Relaxed structures: C2/c Ta2O5(110) on P-3m1 CaMg2N2(10-11)

2 cells of Ta2O5(110) on 3 of CaMg2N2(10-11), with [1-10] along [2-1-1-3]; the film is strained by +2.2% and −4.6% in the plane and +1.3% along its normal. The learned potential PET-MAD placed the film on the substrate, for up to three pairs of terminations. DFT then relaxed up to 6 Å on each side of the interface, with the rest of the substrate held and the rest of the film rigid, and the same atoms of each slab alone.

The interface (21 Ca, 42 Mg, 42 N, 80 O and 32 Ta atoms), relaxed in r2SCAN+rVV10:
217
Lattice="1.7616 6.768 0 -10.5694 0 0 0 0 50.4" pbc="T T F"
Mg -7.05 2.345 6.93
Mg -3.527 2.345 6.93
Mg -0.004 2.345 6.93
N -8.81 3.3 7.466
N -5.287 3.3 7.466
N -1.764 3.3 7.466
Ca -7.042 5.347 7.569
Ca -3.519 5.347 7.569
Ca 0.004 5.347 7.569
N -7.049 0.382 7.901
N -3.526 0.382 7.901
N -0.003 0.382 7.901
Mg -8.812 1.321 8.559
Mg -5.288 1.321 8.559
Mg -1.765 1.321 8.559
Mg -8.808 3.795 9.515
Mg -5.285 3.795 9.515
Mg -1.762 3.795 9.515
N -7.046 4.746 10.181
N -3.523 4.746 10.181
N 0 4.746 10.181
Ca -8.809 6.635 10.383
Ca -5.285 6.635 10.383
Ca -1.762 6.635 10.383
N -8.808 1.786 10.595
N -5.285 1.786 10.595
N -1.762 1.786 10.595
Mg -7.047 2.745 11.214
Mg -3.524 2.745 11.214
Mg 0 2.745 11.214
Mg -7.046 5.176 12.261
Mg -3.523 5.176 12.261
Mg 0 5.176 12.261
N -8.808 6.132 12.917
N -5.285 6.132 12.917
N -1.762 6.132 12.917
Ca -8.808 1.266 13.096
Ca -5.285 1.266 13.096
Ca -1.762 1.266 13.096
N -7.046 3.167 13.275
N -3.523 3.167 13.275
N 0 3.167 13.275
Mg -8.808 4.124 13.931
Mg -5.285 4.124 13.931
Mg -1.762 4.124 13.931
Mg -8.808 6.551 14.984
Mg -5.285 6.551 14.984
Mg -1.762 6.551 14.984
N -8.808 0.74 15.64
N -5.285 0.74 15.64
N -1.762 0.74 15.64
Ca -7.046 2.641 15.819
Ca -3.523 2.641 15.819
Ca 0 2.641 15.819
N -8.808 4.543 15.998
N -5.285 4.543 15.998
N -1.762 4.543 15.998
Mg -7.046 5.5 16.654
Mg -3.523 5.5 16.654
Mg 0 5.5 16.654
Mg -8.808 1.159 17.708
Mg -5.285 1.159 17.708
Mg -1.762 1.159 17.708
N -7.046 2.115 18.364
N -3.523 2.115 18.364
N 0 2.115 18.364
Ca -8.808 4.017 18.543
Ca -5.285 4.017 18.543
Ca -1.762 4.017 18.543
N -7.046 5.918 18.722
N -3.523 5.918 18.722
N 0 5.918 18.722
Mg -7.046 0.107 19.378
Mg -3.523 0.107 19.378
Mg 0 0.107 19.378
Mg -7.041 2.537 20.424
Mg -3.539 2.53 20.446
Mg 0.004 2.537 20.411
N -8.797 3.516 20.94
N -1.771 3.436 21.073
N -5.292 3.457 21.176
Ca -7.002 5.43 21.241
Ca -0.003 5.412 21.229
Ca -3.556 5.365 21.326
N -7.055 0.526 21.448
N -3.52 0.532 21.5
N -0.002 0.56 21.471
Mg -8.815 1.525 22.117
Mg -5.294 1.454 22.098
Mg -1.759 1.462 22.09
Mg -8.747 3.959 22.916
Mg -1.711 3.911 23.073
Mg -5.333 3.882 23.327
N 0.049 4.92 23.561
N -3.457 4.916 23.719
N -7.114 5.087 23.673
Ca -7.209 0.016 23.947
Ca -8.814 6.667 24.034
N -8.658 2.222 24.084
Ca -1.692 6.627 24.122
N -5.367 1.755 24.225
N -1.676 2.028 24.446
Mg 0.263 3.222 24.872
Mg -7.682 3.823 25.245
Mg -3.089 3.821 25.357
Ta -5.735 1.779 26.035
O -5.903 3.788 26.142
O 0.039 6.493 26.07
O -4.728 6.665 26.154
O -1.21 3.816 26.311
Ta -1.415 1.61 26.368
O -3.987 1.733 26.73
O 0.391 1.661 26.714
O -9.133 4.051 26.735
O -3.624 4.207 27.199
O -7.39 2.035 27.333
Ta -0.227 5.088 27.399
Ta -5.286 5.289 27.362
O -6.968 5.797 27.984
O -1.722 5.931 28.132
O -1.96 1.977 28.178
Ta -8.876 2.652 28.183
Ta -3.581 2.812 28.567
O 0.97 6.092 28.644
O -4.36 6.194 28.8
O -5.404 3.672 28.903
O -0.076 3.691 28.888
O -9.372 1.203 29.408
O -8.021 3.897 29.475
Ta -8.037 6.134 29.61
O -4.193 1.336 29.696
O -2.731 4.066 29.718
Ta -2.746 6.254 29.739
O -6.746 1.647 30.64
O -1.385 1.655 30.677
Ta -6.295 3.519 30.663
Ta -0.969 3.516 30.666
O -6.342 5.668 30.739
O -1.028 5.706 30.758
O -8.953 5.952 31.465
O -3.668 5.952 31.465
O -4.76 3.549 31.696
O 0.525 3.549 31.696
Ta -7.133 0.277 31.891
Ta -1.849 0.277 31.891
O -7.399 3.747 32.245
O -2.114 3.747 32.245
O -8.638 0.991 32.675
O -3.354 0.991 32.675
Ta -8.901 4.46 33.031
Ta -3.616 4.46 33.031
O -5.994 1.187 33.23
O -0.709 1.187 33.23
O -5.321 5.554 33.456
O -0.036 5.554 33.456
O -7.95 5.816 34.15
O -2.665 5.816 34.15
Ta -9.756 1.199 34.263
Ta -4.471 1.199 34.263
O -9.325 3.078 34.286
O -4.041 3.078 34.286
O -6.649 3.448 35.2
O -1.365 3.448 35.2
Ta -6.214 5.326 35.223
Ta -0.929 5.326 35.223
O -8.021 0.709 35.337
O -2.736 0.709 35.337
O -5.366 0.972 36.031
O -0.081 0.972 36.031
O -4.696 5.338 36.261
O 0.589 5.338 36.261
Ta -7.069 2.066 36.456
Ta -1.785 2.066 36.456
O -7.335 5.536 36.81
O -2.05 5.536 36.81
O -8.574 2.779 37.24
O -3.29 2.779 37.24
Ta -8.837 6.248 37.597
Ta -3.553 6.248 37.597
O -5.93 2.975 37.795
O -0.645 2.975 37.795
O -7.019 0.574 38.021
O -1.734 0.574 38.021
O -9.644 0.842 38.753
O -4.359 0.842 38.753
Ta -9.688 2.996 38.791
Ta -4.403 2.996 38.791
O -9.246 4.862 38.812
O -3.961 4.862 38.812
O -7.929 2.546 39.832
O -2.644 2.546 39.832
O -6.514 5.298 39.821
O -1.229 5.298 39.821
Ta -7.942 0.364 39.865
Ta -2.657 0.364 39.865
O -5.25 2.894 40.589
O 0.035 2.894 40.589
O -6.402 0.452 40.931
O -1.117 0.452 40.931
Ta -7.002 3.754 40.994
Ta -1.717 3.754 40.994
O -9.066 0.775 41.438
O -3.781 0.775 41.438
O -8.643 4.704 41.453
O -3.359 4.704 41.453
Ta -5.326 1.384 42.306
Ta -0.041 1.384 42.306
O -6.929 2.526 42.436
O -1.645 2.526 42.436
O -6.112 5.038 42.406
O -0.827 5.038 42.406
Ta -4.411 4.827 42.92
Ta 0.874 4.827 42.92
O -9.77 2.985 43.386
O -4.485 2.985 43.386
O -3.843 6.626 43.51
O 1.442 6.626 43.51

The strained slab of C2/c Ta2O5(110) alone (80 O and 32 Ta atoms), relaxed in r2SCAN+rVV10:
112
Lattice="1.7616 6.768 0 -10.5694 0 0 0 0 30.72" pbc="T T F"
O -5.062 6.683 6.593
O 0.223 6.683 6.593
O -6.174 3.581 6.716
O -0.89 3.581 6.716
Ta -6.266 1.733 7.164
Ta -0.981 1.733 7.164
O -9.86 1.519 7.704
O -4.575 1.519 7.704
O -9.016 4.012 7.656
O -3.732 4.012 7.656
Ta -5.335 5.167 7.79
Ta -0.05 5.167 7.79
O -7.299 1.858 8.644
O -2.014 1.858 8.644
O -6.867 5.777 8.684
O -1.582 5.777 8.684
Ta -8.951 2.793 9.112
Ta -3.666 2.793 9.113
O -4.247 6.084 9.172
O 1.037 6.084 9.172
O -5.408 3.659 9.518
O -0.123 3.659 9.518
O -9.431 1.251 10.288
O -4.146 1.251 10.288
O -8.019 3.997 10.276
O -2.734 3.997 10.277
Ta -8 6.179 10.252
Ta -2.716 6.179 10.252
O -6.699 1.674 11.279
O -1.414 1.674 11.279
Ta -6.262 3.543 11.309
Ta -0.977 3.543 11.309
O -6.297 5.698 11.354
O -1.012 5.698 11.354
O -8.93 5.972 12.082
O -3.646 5.972 12.082
O -4.738 3.569 12.313
O 0.547 3.569 12.313
Ta -7.111 0.297 12.508
Ta -1.826 0.297 12.508
O -7.376 3.767 12.862
O -2.092 3.767 12.862
O -8.616 1.011 13.292
O -3.331 1.011 13.292
Ta -8.879 4.479 13.648
Ta -3.594 4.479 13.648
O -5.971 1.207 13.847
O -0.687 1.207 13.847
O -5.298 5.574 14.073
O -0.014 5.574 14.073
O -7.928 5.836 14.767
O -2.643 5.836 14.767
Ta -9.733 1.219 14.88
Ta -4.449 1.219 14.88
O -9.303 3.098 14.903
O -4.018 3.098 14.903
O -6.627 3.468 15.817
O -1.342 3.468 15.817
Ta -6.191 5.346 15.84
Ta -0.907 5.346 15.84
O -7.998 0.729 15.954
O -2.713 0.729 15.954
O -5.343 0.992 16.648
O -0.059 0.992 16.648
O -4.674 5.358 16.878
O 0.611 5.358 16.878
Ta -7.047 2.086 17.073
Ta -1.762 2.086 17.073
O -7.312 5.556 17.427
O -2.028 5.556 17.427
O -8.552 2.799 17.857
O -3.267 2.799 17.857
Ta -8.815 6.268 18.214
Ta -3.53 6.268 18.214
O -5.908 2.995 18.412
O -0.623 2.995 18.412
O -6.996 0.594 18.638
O -1.711 0.594 18.638
O -9.622 0.862 19.37
O -4.337 0.862 19.37
Ta -9.665 3.016 19.408
Ta -4.38 3.016 19.408
O -9.223 4.881 19.429
O -3.938 4.881 19.429
O -7.907 2.566 20.449
O -2.622 2.566 20.449
O -6.491 5.318 20.438
O -1.207 5.318 20.438
Ta -7.92 0.384 20.482
Ta -2.635 0.384 20.482
O -5.227 2.914 21.206
O 0.058 2.914 21.206
O -6.379 0.472 21.548
O -1.095 0.472 21.548
Ta -6.979 3.773 21.611
Ta -1.694 3.773 21.611
O -9.043 0.795 22.055
O -3.759 0.795 22.055
O -8.621 4.724 22.069
O -3.336 4.724 22.069
Ta -5.304 1.404 22.923
Ta -0.019 1.404 22.923
O -6.089 5.058 23.023
O -0.805 5.058 23.023
O -6.907 2.546 23.053
O -1.622 2.546 23.053
Ta -4.388 4.847 23.537
Ta 0.897 4.847 23.537
O -9.748 3.005 24.003
O -4.463 3.005 24.003
O -3.82 6.646 24.127
O 1.465 6.646 24.127
